Relaxed surfaces of Li2MgB4C4 (P2/c)

Miller indices refer to the conventional cell with roughly a = 7.2 Å, b = 5.5 Å, c = 4.7 Å, beta = 90.0°. A slab's termination, or an adsorbate's site, needn't be the most stable one. Unless it was free, the lattice is the bulk crystal's, which may come from another functional.

A (100) slab (16 B, 16 C, 8 Li and 4 Mg atoms), relaxed in r2SCAN+rVV10:
44
Lattice="4.7416 0 0 0 5.4596 0 0 0 28.5996" pbc="T T F"
Li 3.586 2.157 7.437
Li 1.228 0.569 7.466
C 1.997 2.078 8.774
B 2.814 0.713 8.899
C 4.395 0.718 8.904
B 0.421 2.122 8.853
B 2.769 3.45 8.866
C 4.345 3.451 8.875
B 0.421 4.775 8.923
C 1.996 4.82 9.017
Mg 1.214 0.929 10.702
Mg 3.567 4.546 10.734
C 2.786 0.683 12.502
B 4.368 0.694 12.541
C 0.414 4.779 12.519
C 0.44 2.043 12.605
B 2.018 2.072 12.565
C 2.81 3.42 12.62
B 4.389 3.39 12.573
B 1.994 4.768 12.551
Li 1.218 0.69 14.298
Li 3.59 2.06 14.299
Li 1.225 3.399 14.301
Li 3.596 4.769 14.301
B 2.821 0.691 16.048
C 2.005 2.04 15.98
B 0.425 2.069 16.026
B 2.796 3.388 16.034
C 4.374 3.417 15.995
C 4.4 0.681 16.081
B 0.447 4.766 16.059
C 2.029 4.777 16.097
Mg 1.248 0.914 17.866
Mg 3.601 4.53 17.898
C 2.819 0.64 19.582
B 4.394 0.684 19.676
C 0.47 2.009 19.725
B 2.046 2.009 19.734
B 4.394 3.337 19.747
C 0.42 4.741 19.696
B 2.001 4.747 19.7
C 2.818 3.382 19.826
Li 3.587 4.891 21.133
Li 1.228 3.302 21.163

A (100) slab (24 B, 24 C, 12 Li and 6 Mg atoms), relaxed in r2SCAN+rVV10 with the first 26 atoms held:
66
Lattice="4.7416 0 0 0 5.4596 0 0 0 35.7395" pbc="T T F"
Li 1.222 0.691 14.3
Li 3.593 2.062 14.3
Li 1.222 3.397 14.3
Li 3.593 4.769 14.3
C 2.004 2.041 15.983
B 0.426 2.071 16.028
B 2.797 3.388 16.028
C 4.375 3.418 15.983
B 2.82 0.694 16.053
C 4.4 0.681 16.094
B 0.449 4.766 16.053
C 2.029 4.778 16.094
Mg 1.24 0.915 17.87
Mg 3.611 4.544 17.87
C 2.822 0.681 19.646
C 0.451 4.778 19.646
B 4.403 0.694 19.686
B 2.055 2.071 19.711
B 4.426 3.388 19.711
B 2.032 4.766 19.686
C 0.477 2.041 19.756
C 2.847 3.418 19.756
Li 1.259 0.691 21.44
Li 3.63 2.062 21.44
Li 1.259 3.397 21.44
Li 3.63 4.769 21.44
Li 3.586 2.157 7.437
Li 1.228 0.568 7.467
C 1.997 2.078 8.775
B 2.814 0.713 8.9
C 4.394 0.718 8.904
B 0.421 2.122 8.853
B 2.769 3.45 8.865
C 4.344 3.451 8.875
B 0.42 4.776 8.924
C 1.996 4.82 9.019
Mg 1.214 0.93 10.702
Mg 3.567 4.544 10.733
C 2.786 0.682 12.506
B 4.368 0.693 12.543
C 0.414 4.778 12.519
C 0.44 2.042 12.608
B 2.018 2.072 12.567
C 2.81 3.42 12.62
B 4.389 3.39 12.573
B 1.994 4.767 12.551
C 2.042 2.04 23.119
C 4.411 3.418 23.132
B 2.858 0.692 23.188
C 4.438 0.681 23.22
B 0.462 2.07 23.166
B 2.833 3.388 23.173
B 0.484 4.766 23.197
C 2.066 4.778 23.234
Mg 1.284 0.915 25.006
Mg 3.638 4.53 25.038
C 2.856 0.64 26.72
B 4.431 0.684 26.816
C 0.457 4.741 26.835
B 2.038 4.747 26.84
C 0.507 2.009 26.865
B 2.083 2.01 26.874
B 4.431 3.337 26.887
C 2.855 3.382 26.965
Li 1.265 3.302 28.302
Li 3.624 4.891 28.272
